Relaxed structures from a DFT study of one Ag atom on free-standing graphene with a six-atom hole (one ring) whose 6 rim atoms are replaced by N

They can include metastable forms and reference structures, such as a clean host or a free molecule. Learned potentials proposed many of the starting structures, and made any amorphous part.

A slab (AgC60N6), relaxed in r2SCAN+rVV10:
67
Lattice="14.7285 0 0 -7.3642 12.7552 0 0 0 14" pbc="T T F"
Ag 0.145 0.317 0.019
C 3.608 0.732 0.022
C 6.122 0.701 0.025
C 8.601 0.702 0.023
C 11.116 0.73 0.02
N 2.443 1.414 0.021
C 4.876 1.405 0.026
C 7.359 1.408 0.028
C 9.842 1.404 0.024
N 12.277 1.41 0.018
N 0.001 2.826 0.017
C 2.444 2.765 0.021
C 4.892 2.823 0.03
C 7.361 2.827 0.032
C 9.831 2.82 0.027
C 12.281 2.757 0.019
C -1.172 3.493 0.016
C 1.171 3.501 0.017
C 3.658 3.522 0.026
C 6.127 3.536 0.033
C 8.591 3.536 0.031
C 11.062 3.521 0.023
C -1.223 4.927 0.012
C 1.22 4.93 0.013
C 3.672 4.949 0.024
C 11.05 4.946 0.021
C 6.133 4.956 0.033
C 8.589 4.956 0.031
C -0.003 5.65 0.009
C -2.455 5.654 0.014
C 2.449 5.656 0.016
C 4.9 5.668 0.028
C 7.358 5.669 0.032
C 9.818 5.668 0.025
C -2.462 7.078 0.011
C -0.002 7.075 0.006
C 2.458 7.079 0.012
C 4.91 7.091 0.024
C 7.36 7.097 0.029
C 9.811 7.091 0.022
C -3.694 7.801 0.015
C -1.233 7.79 0.006
C 1.224 7.791 0.007
C 3.685 7.798 0.016
C 6.138 7.817 0.025
C 8.579 7.817 0.025
C -3.707 9.226 0.014
C -1.234 9.209 0.007
C 1.229 9.208 0.007
C 3.7 9.225 0.014
C 6.193 9.249 0.021
C 8.525 9.252 0.021
C -2.475 9.925 0.012
C -0.004 9.918 0.008
C 2.465 9.923 0.01
N 7.357 9.921 0.02
C -4.927 9.992 0.018
C 4.913 9.988 0.017
N -4.919 11.337 0.02
C -2.483 11.341 0.016
C -0.002 11.337 0.013
C 2.479 11.339 0.014
N 4.913 11.333 0.018
C -3.755 12.014 0.019
C -1.243 12.043 0.017
C 1.234 12.043 0.016
C 3.75 12.01 0.017

A slab (AgC60N6), relaxed in r2SCAN+rVV10:
67
Lattice="14.7285 0 0 -7.3642 12.7552 0 0 0 14" pbc="T T F"
C 3.607 0.745 7.003
C 6.122 0.712 7.003
C 8.6 0.712 7.002
C 11.112 0.741 7
N 2.444 1.422 7.002
C 4.877 1.415 7.003
C 7.358 1.418 7.003
C 9.839 1.413 7.001
N 12.275 1.418 7
N -0.001 2.834 7
C 2.443 2.767 7.001
C 4.891 2.832 7.003
C 7.36 2.837 7.003
C 9.831 2.83 7.001
C 12.283 2.763 6.999
C -1.169 3.502 6.999
C 1.164 3.506 7
C 3.657 3.53 7.002
C 6.127 3.546 7.003
C 8.59 3.546 7.002
C 11.063 3.529 7
C -1.223 4.938 6.997
C 1.218 4.938 6.998
C 3.672 4.957 7.001
C 6.132 4.964 7.002
C 8.589 4.965 7.001
C 11.051 4.954 6.999
C -2.455 5.663 6.998
C -0.003 5.658 6.997
C 2.447 5.664 6.999
C 4.899 5.676 7.001
C 7.358 5.679 7.002
C 9.818 5.676 7
C -2.461 7.087 6.997
C -0.002 7.086 6.997
C 2.456 7.086 6.998
C 4.908 7.099 7
C 7.359 7.105 7.001
C 9.812 7.101 6.999
C -3.694 7.809 6.998
C -1.233 7.799 6.997
C 1.223 7.799 6.997
C 3.684 7.806 6.998
C 6.136 7.825 7
C 8.579 7.827 7
C -3.706 9.233 6.999
C -1.234 9.219 6.998
C 1.229 9.218 6.997
C 3.699 9.232 6.998
C 6.185 9.254 7
C 8.529 9.261 7
C -2.475 9.934 6.999
C -0.005 9.927 6.998
C 2.464 9.932 6.998
N 7.356 9.928 7
C -4.925 9.997 7
C 4.912 9.99 6.999
N -4.92 11.344 7.002
C -0.003 11.347 7
C 2.48 11.349 6.999
N 4.913 11.341 7
C -2.486 11.351 7.001
C -3.759 12.025 7.002
C 3.749 12.023 7
C -1.245 12.053 7.002
C 1.235 12.054 7.001
Ag 7.232 12.425 7.002

A slab (C60N6), relaxed in r2SCAN+rVV10:
66
Lattice="14.7285 0 0 -7.3642 12.7552 0 0 0 14" pbc="T T F"
C 6.113 0.748 0.03
C 8.583 0.748 0.019
C 3.601 0.785 0.04
C 11.096 0.785 0.013
N 2.444 1.462 0.039
C 4.869 1.453 0.035
C 7.348 1.452 0.024
C 9.827 1.453 0.016
N 12.252 1.462 0.013
C 2.436 2.802 0.034
C 12.26 2.802 0.019
N -0.016 2.883 0.026
C 4.88 2.868 0.034
C 7.348 2.877 0.027
C 9.816 2.868 0.021
C -1.181 3.545 0.024
C 1.148 3.545 0.03
C 3.649 3.567 0.034
C 6.119 3.584 0.032
C 8.577 3.584 0.027
C 11.047 3.567 0.024
C -1.237 4.978 0.03
C 1.204 4.978 0.031
C 3.66 4.996 0.033
C 6.122 5.001 0.035
C 8.574 5.001 0.035
C 11.036 4.996 0.033
C -2.469 5.703 0.035
C -0.016 5.695 0.031
C 2.436 5.703 0.031
C 4.887 5.714 0.035
C 7.348 5.712 0.038
C 9.809 5.714 0.038
C -2.477 7.124 0.041
C -0.016 7.126 0.033
C 2.444 7.124 0.03
C 4.895 7.135 0.034
C 7.348 7.143 0.042
C 9.801 7.135 0.045
C -3.704 7.842 0.046
C -1.243 7.837 0.038
C 1.21 7.837 0.03
C 3.671 7.842 0.03
C 6.127 7.86 0.039
C 8.569 7.86 0.047
C -3.716 9.271 0.048
C -1.245 9.254 0.038
C 1.213 9.254 0.027
C 3.683 9.271 0.026
C 6.183 9.293 0.037
C 8.513 9.293 0.049
C -2.485 9.97 0.044
C -0.016 9.961 0.03
C 2.452 9.97 0.022
C 4.896 10.036 0.027
N 7.348 9.955 0.044
C -2.495 11.385 0.041
C -0.016 11.386 0.026
C 2.462 11.385 0.018
N 4.887 11.376 0.02
C -3.764 12.053 0.046
C -1.251 12.09 0.032
C 1.219 12.09 0.019
C 3.731 12.053 0.016
C -4.929 10.036 0.051
N -4.92 11.376 0.052
